Relaxed surfaces of Ga3N2O2F11 (P-1)

Miller indices refer to the conventional cell with roughly a = 3.8 Å, b = 5.3 Å, c = 11.6 Å, alpha = 78.6°, beta = 85.1°, gamma = 89.7°. A slab's termination, or an adsorbate's site, needn't be the most stable one. Unless it was free, the lattice is the bulk crystal's, which may come from another functional.

A (001) slab (11 F, 3 Ga, 2 N and 2 O atoms), relaxed in r2SCAN+rVV10:
18
Lattice="3.7796 0 0 -0.0131 5.342 0 0 0 24.0844" pbc="T T F"
O 2.164 2.664 7.018
F 0.106 4.273 7.944
N 2.41 2.837 8.062
F 0.184 1.514 8.399
Ga 0.142 0.002 9.479
F 2.018 5.329 9.51
F 0.136 3.723 10.484
F 0.136 1.066 11.042
Ga 0.138 2.669 12.042
F 2.028 2.669 12.042
F 0.141 4.273 13.043
F 0.14 1.616 13.6
F 2.038 0.01 14.574
Ga 0.134 5.336 14.605
F 0.092 3.824 15.686
N 1.646 2.501 16.022
F 0.171 1.066 16.141
O 1.892 2.675 17.066
